Relaxed surfaces of Sc2RhGa (Fm-3m)

Miller indices refer to the conventional cell with roughly a = 6.5 Å. A slab's termination, or an adsorbate's site, needn't be the most stable one. Unless it was free, the lattice is the bulk crystal's, which may come from another functional.

A (110) slab with Ga4Sc4 beyond the crystal's formula (8 Ga, 4 Rh and 12 Sc atoms), relaxed in r2SCAN:
24
Lattice="4.6403 0 0 0 6.5624 0 0 0 26.5008" pbc="T T F"
Sc 2.32 1.671 7.201
Sc 2.32 4.891 7.201
Ga 0 0 7.406
Ga 0 3.281 7.421
Rh 2.32 3.281 9.272
Ga 2.32 0 9.556
Sc 0 1.72 9.823
Sc 0 4.843 9.823
Sc 2.32 1.644 11.988
Sc 2.32 4.918 11.988
Rh 0 0 12.276
Ga 0 3.281 12.29
Ga 2.32 0 14.211
Rh 2.32 3.281 14.225
Sc 0 1.637 14.513
Sc 0 4.925 14.513
Sc 2.32 1.562 16.678
Sc 2.32 5.001 16.678
Ga 0 3.281 16.945
Rh 0 0 17.229
Ga 2.32 0 19.08
Ga 2.32 3.281 19.095
Sc 0 1.61 19.3
Sc 0 4.952 19.3

A (110) slab with Ga4Sc4 beyond the crystal's formula (12 Ga, 8 Rh and 20 Sc atoms), relaxed in r2SCAN:
40
Lattice="6.5624 0 0 0 9.2807 0 0 0 24.1807" pbc="T T F"
Ga 0 0 7.254
Sc 1.607 2.353 7.383
Sc 4.955 2.353 7.383
Ga 3.281 4.64 7.393
Sc 1.607 6.927 7.383
Sc 4.955 6.927 7.383
Ga 3.281 0 7.49
Rh 0 4.64 7.843
Rh 3.281 2.23 9.626
Rh 3.281 7.051 9.626
Ga 0 2.363 9.729
Ga 0 6.918 9.729
Sc 1.638 0 9.794
Sc 4.925 0 9.794
Sc 1.663 4.64 9.794
Sc 4.9 4.64 9.794
Rh 0 0 12.09
Ga 3.281 0 12.09
Sc 1.637 2.315 12.09
Sc 4.926 2.315 12.09
Rh 0 4.64 12.09
Ga 3.281 4.64 12.09
Sc 1.637 6.965 12.09
Sc 4.926 6.965 12.09
Sc 1.638 0 14.386
Sc 4.925 0 14.386
Sc 1.663 4.64 14.387
Sc 4.9 4.64 14.387
Ga 0 2.363 14.452
Ga 0 6.918 14.452
Rh 3.281 2.23 14.555
Rh 3.281 7.051 14.555
Rh 0 4.64 16.337
Ga 3.281 0 16.691
Sc 1.607 2.353 16.798
Sc 4.955 2.353 16.798
Ga 3.281 4.64 16.788
Sc 1.607 6.927 16.798
Sc 4.955 6.927 16.798
Ga 0 0 16.927

A (110) slab (6 Ga, 6 Rh and 12 Sc atoms), relaxed in r2SCAN:
24
Lattice="4.6403 0 0 0 6.5624 0 0 0 26.5008" pbc="T T F"
Sc 2.32 1.602 7.279
Sc 2.32 4.96 7.279
Ga 0 3.281 7.394
Rh 0 0 7.8
Rh 2.32 3.281 9.371
Ga 2.32 0 9.538
Sc 0 1.677 9.779
Sc 0 4.885 9.779
Sc 2.32 1.64 11.989
Sc 2.32 4.923 11.989
Rh 0 0 12.292
Ga 0 3.281 12.27
Ga 2.32 0 14.231
Rh 2.32 3.281 14.209
Sc 0 1.642 14.512
Sc 0 4.921 14.512
Sc 2.32 1.604 16.722
Sc 2.32 4.958 16.722
Ga 0 3.281 16.963
Rh 0 0 17.13
Rh 2.32 3.281 18.701
Ga 2.32 0 19.106
Sc 0 1.679 19.222
Sc 0 4.883 19.222

A (110) slab with Sc2 beyond the crystal's formula (10 Ga, 10 Rh and 22 Sc atoms), relaxed in r2SCAN:
42
Lattice="4.6403 0 0 0 13.1248 0 0 0 28.821" pbc="T T F"
Sc 2.32 4.281 7.956
Ga 2.32 6.639 9.396
Sc 0 1.779 9.625
Sc 0 8.259 9.618
Ga 2.32 0.071 9.742
Sc 0 11.464 9.687
Sc 0 5.06 9.944
Rh 2.32 3.254 10.091
Rh 2.32 9.829 10.065
Rh 0 0.034 11.891
Sc 2.32 8.137 11.997
Ga 0 9.815 11.951
Sc 2.32 1.611 12.139
Ga 0 3.214 12.067
Sc 2.32 11.476 12.071
Sc 2.32 4.951 12.157
Rh 0 6.577 12.198
Ga 2.32 0 14.41
Rh 2.32 3.253 14.42
Ga 2.32 6.562 14.41
Sc 0 8.235 14.371
Rh 2.32 9.872 14.401
Sc 0 11.479 14.35
Sc 0 1.646 14.471
Sc 0 4.89 14.45
Rh 0 6.548 16.623
Sc 2.32 1.648 16.75
Sc 2.32 8.174 16.664
Sc 2.32 11.514 16.682
Sc 2.32 4.988 16.824
Ga 0 9.91 16.754
Ga 0 3.31 16.87
Rh 0 13.091 16.93
Rh 2.32 9.871 18.73
Rh 2.32 3.296 18.756
Sc 0 8.065 18.877
Sc 0 1.661 19.134
Ga 2.32 13.054 19.079
Sc 0 4.866 19.203
Sc 0 11.346 19.196
Ga 2.32 6.486 19.425
Sc 2.32 8.843 20.865

A (110) slab with Rh4Sc4 beyond the crystal's formula (8 Ga, 12 Rh and 20 Sc atoms), relaxed in r2SCAN:
40
Lattice="6.5624 0 0 0 9.2807 0 0 0 24.1807" pbc="T T F"
Sc 1.652 2.201 7.377
Sc 4.91 2.201 7.377
Ga 3.281 4.64 7.418
Sc 1.652 7.079 7.377
Sc 4.91 7.079 7.377
Rh 3.281 0 7.704
Rh 0 0 7.813
Rh 0 4.64 7.798
Ga 0 2.307 9.658
Rh 3.281 2.411 9.71
Rh 3.281 6.87 9.71
Ga 0 6.974 9.658
Sc 1.688 0 9.778
Sc 4.875 0 9.778
Sc 1.633 4.64 9.769
Sc 4.929 4.64 9.769
Rh 0 0 12.09
Ga 3.281 0 12.09
Sc 1.627 2.32 12.09
Sc 4.936 2.32 12.09
Rh 0 4.64 12.09
Ga 3.281 4.64 12.09
Sc 1.627 6.96 12.09
Sc 4.936 6.96 12.09
Sc 1.688 0 14.402
Sc 4.875 0 14.402
Sc 1.633 4.64 14.411
Sc 4.929 4.64 14.411
Ga 0 2.307 14.523
Rh 3.281 2.411 14.471
Rh 3.281 6.87 14.471
Ga 0 6.974 14.523
Rh 0 0 16.368
Rh 0 4.64 16.383
Rh 3.281 0 16.477
Sc 1.652 2.201 16.804
Sc 4.91 2.201 16.804
Ga 3.281 4.64 16.762
Sc 1.652 7.079 16.804
Sc 4.91 7.079 16.804
